Relaxed structures: amorphous SiO2/HfO2 with an oxide layer of 75% W and 25% Te

Each slab has the added oxide between SiO2 below and HfO2 above. Learned potentials melted, quenched and relaxed it. DFT then relaxed only its middle, for up to 12 steps.

A slab (Hf24O118Si24Te2W6), relaxed in r2SCAN:
174
Lattice="10.5 0 0 0 10.5 0 0 0 31" pbc="T T F"
O 3.287 2.171 5.539
O 3.533 9.895 5.484
O 1.272 0.677 5.572
O 3.229 7.18 5.833
O 9.991 2.781 5.926
Si 2.821 0.724 6.087
O 2.45 4.68 6.05
O 5.011 3.895 6.227
O 9.232 0.253 6.276
Si 0.002 1.269 6.333
O 7.404 2.807 6.383
Si 3.462 3.5 6.446
Si 3.416 8.642 6.514
Si 2.376 6.126 6.744
Si 8.826 3.444 6.854
O 0.836 6.633 6.906
O 8.62 5.064 6.953
Si 6.089 3.212 7.23
O 1.993 8.897 7.31
O 4.726 8.61 7.447
O 7.237 9.408 7.401
O 6.768 6.92 7.647
Si 8.752 9.887 7.575
O 3.221 0.674 7.693
O 9.786 8.64 7.747
Si 0.744 7.982 7.837
O 0.48 1.343 7.893
O 3.233 3.182 8.046
O 5.498 1.942 8.053
Si 7.53 5.58 8.069
Si 6.188 8.374 8.065
O 6.457 4.384 8.282
O 3.021 6.167 8.259
O 9.069 2.975 8.396
Si 3.953 1.817 8.594
O 8.807 0.345 8.894
Si 9.789 1.639 8.953
O 1.162 7.581 9.375
O 7.928 5.919 9.633
O 6.137 8.72 9.616
Si 2.544 6.774 9.714
O 3.908 1.325 10.106
O 3.734 7.717 10.294
O 10.405 1.83 10.415
Si 5.164 8.263 10.813
O 2.253 5.675 10.866
Si 7.186 5.82 11.086
O 6.536 4.334 11.281
O 6.048 6.996 11.427
Si 4.529 0.811 11.52
O 4.875 9.688 11.607
O 5.947 1.635 11.663
Si 9.819 1.638 11.926
O 8.461 2.609 11.855
O 9.396 0.063 12.102
Si 6.868 2.955 12.09
O 8.416 5.987 12.135
Si 2.015 5.168 12.381
O 2.543 3.65 12.52
O 3.342 1.166 12.575
O 0.429 5.255 12.759
O 0.633 1.928 12.864
Si 2.216 2.193 13.164
Te 7.848 10.255 13.272
O 2.857 6.059 13.458
O 10.113 7.778 13.496
O 6.456 3.168 13.632
W 9.53 6.206 13.627
O 8.486 1.34 14.065
O 5.223 5.726 14.643
O 7.835 6.438 14.565
O 6.29 0.295 14.738
O 2.452 2.204 14.78
O 8.385 9.257 14.826
Si 3.617 5.863 14.873
O 3.612 9.907 15.108
Hf 6.966 2.126 15.209
O 10.168 5.578 15.292
Si 6.465 6.479 15.368
O 8.453 3.627 15.491
O 5.989 8.022 15.647
O 3.07 4.563 15.661
O 3.442 7.199 15.792
Si 2.403 3.145 16.089
O 0.773 3.392 16.342
W 4.146 8.874 16.328
W 7.289 9.706 16.34
W 9.683 4.199 16.614
O 5.77 3.15 16.7
O 0.488 8.226 16.724
O 7.815 0.861 16.769
O 6.688 5.696 16.818
O 5.591 9.814 17.177
O 8.192 8.703 17.43
O 2.934 2.579 17.49
O 9.483 5.789 17.749
O 3.134 9.251 17.744
O 1.758 5.949 17.837
W 5.779 4.453 17.914
O 9.098 3.142 17.95
W 0.416 7.096 17.979
O 4.398 5.559 18.132
O 7.149 4.501 19.209
O 4.963 3.427 19.345
O 1.698 7.847 19.4
O 1.879 0.657 19.495
Hf 3.079 2.333 19.503
O 9.82 7.54 19.534
O 4.411 0.697 19.648
O 7.209 0.85 19.658
O 9.706 0.852 19.689
Hf 3.005 6.155 19.668
O 7.195 7.654 19.74
O 4.302 7.793 19.736
O 2.34 4.231 19.798
Hf 8.595 2.52 19.938
Hf 3.144 9.567 19.851
Te 8.251 9.67 19.908
O 9.717 4.335 20.047
Hf 8.41 6.031 20.057
Hf 0.602 0.735 21.147
Hf 5.735 7.688 21.142
Hf 5.716 0.852 21.153
Hf 0.789 4.176 21.25
Hf 5.7 4.171 21.2
Hf 0.509 7.785 21.237
O 1.748 2.395 21.274
O 7.021 2.662 21.286
O 1.636 6.097 21.283
O 6.904 9.551 21.337
O 4.348 5.861 21.404
O 6.896 5.852 21.426
O 1.701 9.456 21.389
O 9.589 9.48 21.549
O 4.418 2.509 21.64
O 4.425 9.54 21.607
O 9.73 2.437 21.669
O 9.549 6.262 21.71
O 0.28 0.749 23.298
O 5.529 0.759 23.284
O 0.282 4.251 23.3
O 5.53 4.256 23.284
O 0.282 7.753 23.301
O 5.531 7.758 23.28
O 3.002 0.753 23.479
O 8.254 0.762 23.491
O 3.004 4.256 23.482
O 8.256 4.259 23.489
O 3.002 7.756 23.478
O 8.258 7.761 23.489
Hf 4.121 2.506 23.765
Hf 9.372 2.509 23.785
Hf 4.12 6.008 23.765
Hf 9.373 6.009 23.785
Hf 4.12 9.506 23.762
Hf 9.372 9.511 23.783
Hf 1.54 0.752 24.878
Hf 6.781 0.761 24.872
Hf 1.541 4.253 24.88
Hf 6.782 4.26 24.872
Hf 1.54 7.754 24.879
Hf 6.782 7.761 24.869
O 5.491 2.512 25.24
O 5.489 6.013 25.239
O 5.49 9.51 25.236
O 0.25 2.503 25.253
O 2.692 2.502 25.297
O 7.932 2.512 25.307
O 0.245 6.001 25.258
O 2.688 6.007 25.297
O 7.93 6.011 25.302
O 0.245 9.509 25.257
O 2.689 9.501 25.297
O 7.93 9.512 25.303

A slab (Hf24O118Si24Te2W6), relaxed in r2SCAN:
174
Lattice="10.5 0 0 0 10.5 0 0 0 30" pbc="T T F"
O 6.418 1.572 5.014
O 6.151 4.342 5.04
O 4.098 6.416 5.015
O 1.29 6.825 5.059
O 8.534 3.008 5.187
O 9.166 7.465 5.16
O 7.341 9.453 5.321
O 0.769 2.7 5.586
Si 6.956 3.012 5.583
O 10.021 4.987 5.649
Si 5.498 5.743 5.647
O 6.619 6.899 5.591
O 4.811 10.078 5.579
Si 6.309 0.128 5.774
Si 10.364 6.546 5.79
Si 2.75 7.057 5.754
Si 7.791 7.989 5.874
O 2.642 0.963 6.044
Si 9.867 3.431 5.995
O 2.774 8.665 5.985
Si 3.431 10.082 6.408
Si 2.055 2.389 6.542
O 3.116 3.634 6.563
O 2.64 6.227 7.148
O 6.863 2.955 7.217
O 5.06 5.32 7.154
O 6.517 0.387 7.358
O 10.346 6.828 7.401
Si 3.524 4.917 7.507
O 8.091 8.083 7.482
O 9.66 3.035 7.569
O 3.594 10.123 8.014
O 1.585 2.335 8.101
Si 6.589 1.735 8.244
Si 9.029 7.041 8.321
O 8.13 5.674 8.495
Si 0.061 2.279 8.712
O 5.205 2.028 9.015
O 3.439 4.633 9.082
O 10.298 0.715 9.261
O 7.74 1.584 9.351
Si 3.38 9.843 9.58
O 9.241 7.811 9.738
O 1.804 9.755 9.796
O 5.995 4.738 9.89
Si 7.267 5.715 9.901
O 4.042 8.432 10.04
O 10.357 3.155 10.059
O 6.78 7.278 10.126
Si 4.439 4.663 10.354
Si 0.593 10.479 10.531
O 3.844 0.547 10.577
Si 4.837 1.818 10.587
Si 7.968 8.249 10.72
O 7.674 9.829 10.729
Si 7.61 0.945 10.838
O 4.241 3.233 11.123
O 8.27 5.347 11.131
O 4.113 5.975 11.246
O 6.168 1.402 11.422
Si 3.779 7.557 11.388
O 0.86 1.254 11.539
Si 10.201 2.423 11.5
O 0.058 9.28 11.523
O 8.795 1.601 11.709
O 2.226 7.7 11.767
O 8.205 7.718 12.232
O 10.44 6.6 12.256
Si 0.746 8.005 12.315
Si 8.855 6.214 12.398
O 4.712 8.235 12.547
O 10.28 3.573 12.614
O 8.531 5.349 13.725
O 0.951 8.437 13.879
O 6.424 6.978 14.224
O 3.955 1.992 14.387
Te 5.009 8.24 14.427
O 6.269 9.736 14.384
W 9.794 3.551 14.471
Te 2.438 0.824 14.611
O 5.818 3.764 14.566
O 10.208 1.898 14.692
O 3.471 9.783 14.666
Hf 6.944 5.37 15.288
O 0.494 4.453 15.393
O 10.063 6.821 15.433
O 8.298 3.664 15.492
W 0.94 7.941 15.704
O 8.706 9.127 15.725
W 4.982 2.771 15.817
O 2.481 6.976 15.883
W 7.329 10.107 15.918
O 7.994 1.203 16.345
O 1.065 9.616 16.3
O 2.247 1.394 16.376
O 5.413 1.11 16.483
O 3.594 3.673 16.495
O 5.286 5.914 16.515
O 7.936 5.82 17.015
O 6.201 3.49 17.138
Hf 10.082 5.563 17.129
Hf 3.234 5.508 17.167
O 6.406 9.357 17.279
O 0.503 7.437 17.587
O 9.759 3.618 17.675
O 3.622 10.038 17.713
O 1.516 4.941 17.948
Hf 1.61 0.306 18.015
Hf 8.021 2.694 17.962
O 10.141 0.315 18.159
W 5.164 0.068 18.418
Hf 6.322 5.521 18.395
O 7.21 0.751 18.948
O 4.221 5.564 18.901
O 4.591 1.602 19.163
O 9.877 5.761 19.195
O 1.682 1.873 19.317
O 7.454 4.127 19.301
O 8.996 8.893 19.265
O 9.242 2.122 19.516
Hf 0.291 3.576 19.549
O 1.652 9.365 19.513
W 8.947 0.174 19.567
Hf 0.212 7.695 19.645
O 5.055 9.393 19.73
O 6.967 6.599 19.833
O 1.939 7.059 20.463
O 1.952 3.987 20.642
Hf 3.224 2.232 20.74
Hf 3.28 5.542 20.808
Hf 8.438 5.598 20.774
Hf 3.238 8.895 20.81
O 9.682 0.169 21.153
O 4.404 3.795 21.205
O 9.715 4.03 21.169
O 9.628 7.171 21.245
O 3.669 0.323 21.258
O 4.327 7.268 21.272
O 3.078 2.049 22.887
O 8.328 2.049 22.89
O 8.328 5.55 22.89
O 3.078 5.551 22.887
O 3.078 9.049 22.887
O 8.328 9.047 22.889
O 0.355 2.046 23.09
O 5.607 2.048 23.085
O 0.355 5.546 23.088
O 5.607 5.547 23.084
O 0.356 9.046 23.087
O 5.606 9.048 23.084
Hf 4.495 0.299 23.372
Hf 9.745 0.294 23.374
Hf 4.495 3.799 23.37
Hf 9.743 3.795 23.375
Hf 4.494 7.298 23.37
Hf 9.743 7.295 23.375
Hf 1.831 2.045 24.474
Hf 7.08 2.047 24.475
Hf 1.831 5.545 24.475
Hf 7.08 5.547 24.475
Hf 1.832 9.044 24.474
Hf 7.079 9.047 24.474
O 3.128 0.297 24.844
O 8.377 0.296 24.847
O 3.126 3.797 24.843
O 8.376 3.799 24.848
O 3.127 7.298 24.846
O 8.377 7.298 24.849
O 0.686 0.294 24.9
O 5.935 0.298 24.897
O 0.686 3.796 24.902
O 5.935 3.799 24.898
O 0.687 7.295 24.899
O 5.936 7.298 24.896

A slab (Hf24O118Si24Te2W6), relaxed in r2SCAN:
174
Lattice="10.5 0 0 0 10.5 0 0 0 31" pbc="T T F"
O 5.259 4.156 5.549
O 2.559 4.74 5.479
O 4.433 6.752 5.493
O 10.474 4.151 5.816
Si 4.066 5.213 5.927
O 2.59 8.597 5.926
O 5.955 1.586 6.034
O 5.133 9.379 5.989
O 7.864 3.404 6.227
O 10.284 9.016 6.204
Si 4.122 8.143 6.332
Si 6.244 3.152 6.413
Si 1.242 4.993 6.431
O 0.971 6.608 6.462
O 7.634 10.082 6.49
Si 6.064 0.06 6.647
Si 1.165 8.214 6.634
Si 9.262 3.897 6.891
Si 8.955 9.348 7.13
O 3.843 5.244 7.526
O 9.126 5.378 7.533
O 8.441 7.936 7.703
O 4.256 7.725 7.93
O 5.896 3.523 7.959
O 1.379 4.453 7.983
O 5.434 0.229 8.147
O 9.848 2.943 8.106
O 1.408 8.662 8.167
O 6.817 6.023 8.307
O 9.446 10.3 8.344
Si 8.358 6.497 8.383
Si 3.867 6.323 8.72
Si 6.134 4.733 9.021
Si 0.545 3.571 9.08
O 2.43 6.662 9.466
Si 1.648 8.122 9.635
Si 5.556 0.698 9.66
O 4.855 5.495 9.747
O 1.523 2.511 9.819
O 8.832 6.513 9.934
Si 9.604 9.864 9.937
O 6.946 1.477 10.037
O 7.268 4.136 10.017
O 4.391 1.731 10.13
O 10.384 4.488 10.239
O 0.183 8.645 10.191
O 2.688 8.895 10.575
O 8.234 9.255 10.61
O 5.357 9.888 10.596
O 10.013 0.637 10.848
Si 7.164 2.813 10.955
Si 9.657 5.666 11.044
Si 1.722 2.164 11.416
Si 4.495 2.26 11.682
O 0.285 6.601 11.742
O 2.164 0.622 11.762
O 5.796 3.206 11.772
O 8.417 2.675 11.937
O 3.071 2.946 11.989
Si 2.409 9.566 12.012
O 0.379 2.564 12.157
Si 8.07 9.37 12.238
Si 5.219 9.967 12.206
Si 9.571 1.445 12.278
O 8.714 5.256 12.35
O 4.989 1.008 12.627
O 8.258 0.387 12.65
O 6.501 9.091 12.711
O 1.239 8.842 12.832
O 3.853 9.252 12.778
O 9.098 8.311 12.941
Si 0.103 7.676 12.964
Te 5.04 6.803 13.286
O 6.128 5.309 13.418
O 10.208 1.021 13.804
W 7.936 4.658 13.95
O 3.377 6.27 13.974
O 0.465 6.871 14.309
O 9.128 3.474 14.644
O 6.581 3.349 14.796
O 5.777 7.636 14.872
O 8.193 5.913 15.037
Hf 9.997 1.775 15.511
Hf 2.059 6.718 15.452
O 5.274 0.824 15.57
O 8.042 1.18 15.949
O 1.261 2.788 15.908
W 6.469 1.987 15.973
O 1.797 8.615 15.971
Te 5.001 8.255 16.533
O 10.426 0.06 16.582
O 3.873 6.791 16.587
O 1.299 5.364 16.732
W 1.204 9.633 17.405
W 1.212 3.723 17.466
O 2.424 0.313 17.591
O 6.24 2.561 17.68
O 10.085 2.757 17.745
O 6.382 7.764 17.689
O 10.307 7.869 18.015
O 2.795 3.221 18.14
O 2.549 8.257 18.319
O 0.585 4.371 19.246
O 0.537 9.752 19.268
O 8.313 9.095 19.527
O 4.716 1.142 19.63
O 8.284 1.263 19.583
O 2.784 5.771 19.576
O 8.436 6.661 19.637
O 4.732 8.898 19.627
Hf 6.513 2.307 19.67
O 4.884 6.613 19.664
W 9.902 7.989 19.732
W 3.169 7.642 19.826
Hf 6.58 7.804 19.755
O 1.254 1.757 19.928
Hf 9.855 2.686 19.908
Hf 3.196 2.503 20.034
O 7.909 3.764 20.006
O 5.06 3.619 20.228
O 1.149 7.371 20.203
Hf 1.222 5.361 21.021
O 2.795 9.217 21.004
Hf 1.149 0.063 21.104
Hf 4.487 5.272 21.128
Hf 4.711 10.303 21.129
Hf 8.247 10.423 21.133
Hf 8.384 5.298 21.195
O 2.774 3.988 21.349
O 6.525 9.203 21.295
O 10.053 4.053 21.419
O 9.991 9.228 21.351
O 6.507 6.258 21.502
O 3.045 1.16 21.628
O 6.491 1.274 21.551
O 9.902 1.286 21.593
O 9.935 6.581 21.586
O 3.054 6.692 21.716
O 1.224 0.118 23.271
O 4.722 0.119 23.271
O 8.226 0.119 23.271
O 1.222 5.37 23.269
O 4.724 5.37 23.27
O 8.225 5.37 23.268
O 1.224 2.644 23.463
O 4.724 2.645 23.465
O 8.221 2.645 23.463
O 1.223 7.896 23.461
O 4.724 7.896 23.464
O 8.223 7.895 23.463
Hf 2.973 1.53 23.754
Hf 6.472 1.53 23.754
Hf 9.972 1.53 23.753
Hf 2.973 6.781 23.752
Hf 6.473 6.781 23.752
Hf 9.972 6.78 23.751
Hf 1.224 4.116 24.852
Hf 4.724 4.116 24.852
Hf 8.223 4.117 24.852
Hf 1.223 9.366 24.853
Hf 4.724 9.366 24.854
Hf 8.225 9.366 24.854
O 2.973 0.16 25.229
O 6.473 0.159 25.228
O 9.974 0.16 25.228
O 2.972 5.41 25.226
O 6.475 5.41 25.225
O 9.972 5.41 25.226
O 2.973 2.969 25.278
O 6.473 2.968 25.281
O 9.973 2.969 25.275
O 2.972 8.218 25.278
O 6.474 8.218 25.279
O 9.974 8.218 25.277

A slab (Hf24O118Si24Te2W6), relaxed in r2SCAN:
174
Lattice="10.5 0 0 0 10.5 0 0 0 31" pbc="T T F"
O 8.712 0.802 5.452
O 3.571 0.845 5.619
O 0.924 1.578 5.567
O 3.072 6.178 5.608
O 9.361 3.34 5.694
O 2.744 3.464 5.708
O 8.337 8.736 5.893
O 6.132 10.405 5.85
Si 9.87 1.815 6.032
O 0.664 5.128 6.015
Si 2.43 1.911 6.136
O 8.807 6.131 6.103
O 4.128 8.732 6.078
Si 7.721 10.218 6.195
Si 2.249 4.91 6.256
Si 9.651 4.77 6.438
Si 4.583 10.281 6.377
Si 3.612 7.319 6.664
Si 8.448 7.494 6.934
O 4.711 6.505 7.542
O 9.931 1.533 7.635
O 7.008 7.413 7.628
O 2.352 7.602 7.674
O 2.51 1.845 7.763
O 7.852 10.403 7.808
O 2.392 4.998 7.881
O 4.439 0.126 7.98
O 9.295 4.494 8.01
O 9.434 7.773 8.212
O 7.606 2.42 8.304
O 6.715 4.896 8.392
Si 6.062 6.389 8.403
Si 8.604 1.15 8.489
Si 2.115 6.365 8.713
Si 3.667 1.329 8.782
Si 7.96 3.932 8.763
O 4.771 2.489 9.158
O 0.677 6.362 9.396
Si 10.216 7.65 9.591
O 0.659 8.976 9.779
O 2.843 0.45 9.922
O 3.204 6.707 9.855
O 5.932 6.904 9.907
O 8.972 0.818 10.029
O 8.378 3.967 10.327
O 2.982 4.061 10.476
Si 4.443 3.365 10.586
Si 1.741 9.923 10.594
O 9.199 7.251 10.787
O 0.519 4.04 11.005
O 5.48 4.549 10.972
Si 5.727 6.138 11.305
O 0.752 0.465 11.355
Si 3.019 7.195 11.38
O 2.61 8.778 11.436
Si 9.681 0.853 11.502
Si 9.495 3.855 11.5
Si 1.914 4.524 11.627
O 4.335 2.367 11.89
O 1.95 6.12 11.987
O 9.436 2.348 12.106
O 4.476 6.878 12.065
O 7.051 6.343 12.172
Si 8.657 6.594 12.184
O 9.254 5.113 12.498
O 9.086 10.281 12.539
O 2.34 3.735 12.977
O 6.893 9.088 13.061
Si 3.328 2.477 13.178
O 2.427 1.139 13.328
O 9.034 7.679 13.315
Si 8.461 9.188 13.539
O 1.247 9.116 13.822
Te 5.333 9.259 14.137
O 5.853 0.604 14.376
O 4.115 2.684 14.592
W 1.792 10.472 14.673
O 0.247 1.059 15.059
O 8.58 9.567 15.106
O 3.558 10.179 15.174
O 6.133 8.648 15.72
Te 5.018 1.616 15.865
O 6.297 3.084 15.956
O 2.929 6.978 16.418
O 1.379 9.997 16.517
O 8.431 1.549 16.573
O 8.316 7.029 16.612
W 9.923 0.674 16.736
W 7.782 8.618 16.764
O 9.045 4.072 17.017
O 3.002 1.525 17.059
W 7.471 3.55 17.395
O 9.317 9.58 17.481
O 4.365 9.809 17.72
W 2.778 10.418 17.861
O 0.274 1.485 18.037
O 6.707 4.988 18.122
W 2.688 6.685 18.094
O 1.281 5.593 18.264
O 6.914 8.684 18.309
O 2.036 8.591 18.469
O 4.076 5.666 18.588
O 7.341 2.431 18.797
O 2.471 0.422 19.611
Hf 5.867 5.466 19.981
O 7.562 0.071 20.131
O 5.023 3.462 20.132
O 10.17 3.53 20.127
O 2.178 3.553 20.053
O 10.212 7.128 20.124
O 4.883 7.387 20.137
O 5.082 0.141 20.232
O 2.222 6.936 20.201
O 10.454 10.498 20.226
Hf 0.95 1.896 20.331
Hf 0.974 8.711 20.326
Hf 0.989 5.22 20.377
O 7.314 6.937 20.44
Hf 6.358 8.861 20.445
Hf 6.294 1.786 20.489
O 7.378 4.402 20.93
Hf 8.921 0.072 21.619
Hf 3.587 3.568 21.581
Hf 8.903 7.164 21.642
Hf 3.68 0.13 21.669
Hf 8.898 3.538 21.689
Hf 3.624 7.106 21.677
O 2.463 8.975 21.65
O 2.435 1.757 21.774
O 7.752 1.837 21.865
O 2.368 5.252 21.917
O 7.755 8.876 21.939
O 4.917 5.407 21.951
O 10.278 1.815 22.072
O 10.029 5.352 22.06
O 10.249 8.773 22.107
O 4.976 1.847 22.151
O 4.988 8.874 22.156
O 3.815 0.095 23.78
O 9.068 0.089 23.779
O 3.816 3.582 23.771
O 9.07 3.6 23.771
O 3.821 7.071 23.777
O 9.073 7.1 23.769
O 1.094 0.091 23.985
O 6.34 0.092 23.974
O 1.093 3.593 23.973
O 6.345 3.591 23.959
O 1.1 7.094 23.97
O 6.346 7.088 23.96
Hf 5.224 1.843 24.261
Hf 10.481 1.843 24.263
Hf 5.225 5.338 24.255
Hf 10.48 5.346 24.256
Hf 5.232 8.837 24.258
Hf 10.48 8.841 24.268
Hf 2.565 0.089 25.369
Hf 7.812 0.093 25.359
Hf 2.564 3.59 25.36
Hf 7.809 3.596 25.351
Hf 2.564 7.085 25.362
Hf 7.814 7.091 25.351
O 3.855 1.842 25.737
O 9.101 1.85 25.725
O 3.854 5.329 25.731
O 9.101 5.35 25.722
O 3.856 8.833 25.725
O 9.104 8.842 25.735
O 1.414 1.844 25.793
O 6.662 1.848 25.784
O 1.411 5.344 25.789
O 6.66 5.342 25.78
O 1.416 8.836 25.799
O 6.665 8.839 25.783

A slab (Hf24O118Si24Te2W6), relaxed in r2SCAN:
174
Lattice="10.5 0 0 0 10.5 0 0 0 31" pbc="T T F"
O 4.519 5.859 5.357
O 6.736 7.377 5.496
O 4.384 8.617 5.458
O 4.951 3.143 5.691
O 8.844 5.83 5.834
O 5.227 0.574 5.893
Si 5.155 7.275 5.88
O 8.979 3.137 6.033
O 2.621 10.382 6.146
O 0.638 4.596 6.29
Si 4.517 4.554 6.348
Si 8.043 7.101 6.431
Si 4.161 9.939 6.365
O 8.569 0.456 6.539
Si 9.541 4.578 6.549
O 9.036 8.365 6.492
O 1.422 2.11 6.601
Si 5.426 1.963 6.708
O 3.075 4.313 7.041
Si 8.461 1.982 7.055
Si 1.598 0.597 7.181
Si 1.624 3.633 7.155
O 6.899 2.22 7.274
Si 9.264 9.726 7.329
O 0.322 10.137 7.374
O 5.689 4.797 7.455
O 5.017 7.252 7.506
O 7.51 6.721 7.928
O 4.37 9.854 8.004
O 4.508 1.939 8.062
O 9.303 4.631 8.183
Si 6.006 6.187 8.227
O 9.339 2.092 8.436
O 2.257 0.732 8.66
O 1.1 3.578 8.708
Si 3.866 0.668 8.846
O 8.564 9.489 8.796
Si 10.008 3.449 9.068
O 5.774 6.288 9.829
O 7.245 3.329 10.002
Si 8.256 9.041 10.27
O 4.054 0.453 10.44
O 8.058 7.454 10.514
O 10.044 3.562 10.665
O 6.834 9.749 10.694
Si 6.714 6.742 11.073
O 9.393 9.574 11.299
Te 7.168 2.209 11.392
O 3.066 8.714 11.842
Si 3.604 10.28 11.845
O 7.048 5.438 11.938
O 6.059 7.823 12.151
Si 6.352 9.432 12.23
Si 9.911 3.642 12.274
O 5.884 3.087 12.534
O 2.409 0.636 12.564
O 8.548 2.799 12.612
O 9.716 5.212 12.739
O 0.987 7.191 12.689
O 5.016 10.23 12.669
Si 9.173 9.503 12.914
Si 6.125 4.621 12.976
O 4.669 5.342 13.01
O 0.615 3.015 13.144
Si 2.299 7.973 13.07
O 7.595 9.939 13.167
O 9.169 8.016 13.495
O 10.363 10.441 13.514
Si 1.434 0.201 13.808
W 10.16 6.448 14.08
O 3.076 7.018 14.181
O 2.128 9.234 14.189
O 6.819 4.776 14.445
Si 3.875 5.56 14.405
O 3.041 4.26 14.768
O 0.685 5.192 14.881
Hf 1.288 3.317 15.024
O 1.619 1.142 15.11
O 8.788 6.163 15.241
Te 6.747 6.542 15.277
O 0.644 7.6 15.302
O 4.88 6.003 15.579
O 7.591 1.482 15.677
O 9.915 3.059 15.974
W 2.28 8.044 16.132
O 3.964 8.797 16.276
W 8.53 2.29 16.846
O 9.92 0.618 17.093
O 1.935 2.928 17.058
O 6.887 6.313 17.1
O 2.456 6.549 17.05
O 1.512 9.264 17.174
Hf 1.614 0.905 17.301
O 7.48 3.66 17.423
O 9.127 7.971 17.507
O 6.542 9.591 17.512
O 3.579 0.256 17.925
O 4.356 4.472 17.946
O 0.29 5.372 17.872
W 4.83 9.418 18.114
Hf 8.579 9.936 18.052
Hf 2.457 4.671 18.197
O 7.982 1.371 18.533
Hf 6.17 4.951 18.456
W 9.594 6.519 18.486
O 4.365 7.729 18.521
O 1.027 1.245 19.111
O 8.27 5.641 19.2
O 9.7 3.262 19.739
O 10.46 7.346 19.823
O 1.954 3.514 19.92
O 2.821 5.826 19.853
O 5.247 9.625 19.895
O 9.115 9.617 19.86
O 6.16 3.528 19.963
O 5.796 6.032 20.21
Hf 7.842 2.48 20.411
W 0.53 2.292 20.562
Hf 4.163 7.208 20.573
O 2.265 8.339 20.683
Si 0.914 7.507 21.139
O 7.194 0.752 21.192
O 9.425 1.531 21.322
O 1.055 0.649 21.491
Hf 2.435 4.652 21.645
O 4.022 0.661 21.768
Hf 5.695 4.516 21.753
O 1.007 6.063 21.772
Hf 9.086 10.064 21.768
Hf 5.736 10.192 21.948
Hf 2.522 10.021 21.983
O 0.897 3.244 22.145
O 4.059 5.868 22.053
O 0.281 8.643 22.136
O 4.111 3.396 22.151
O 7.426 3.474 22.168
O 4.275 8.597 22.18
O 7.502 8.945 22.227
O 2.332 6.891 23.829
O 5.826 6.886 23.833
O 9.324 6.887 23.83
O 2.336 1.635 23.854
O 5.828 1.632 23.855
O 9.323 1.632 23.856
O 2.333 4.161 24.039
O 5.828 4.159 24.049
O 9.329 4.158 24.044
O 2.335 9.418 24.027
O 5.837 9.415 24.03
O 9.332 9.416 24.028
Hf 0.581 3.046 24.336
Hf 4.08 3.043 24.341
Hf 7.577 3.045 24.342
Hf 0.583 8.301 24.307
Hf 4.084 8.298 24.309
Hf 7.583 8.297 24.311
Hf 2.336 0.377 25.431
Hf 5.835 0.377 25.434
Hf 9.333 0.376 25.433
Hf 2.332 5.639 25.418
Hf 5.828 5.639 25.425
Hf 9.33 5.639 25.42
O 0.582 1.672 25.806
O 4.082 1.671 25.815
O 7.577 1.673 25.817
O 0.579 6.931 25.779
O 4.078 6.931 25.786
O 7.577 6.931 25.788
O 0.584 9.729 25.845
O 4.086 9.727 25.845
O 0.582 4.491 25.854
O 4.077 4.489 25.861
O 7.58 4.491 25.86
O 7.587 9.728 25.85
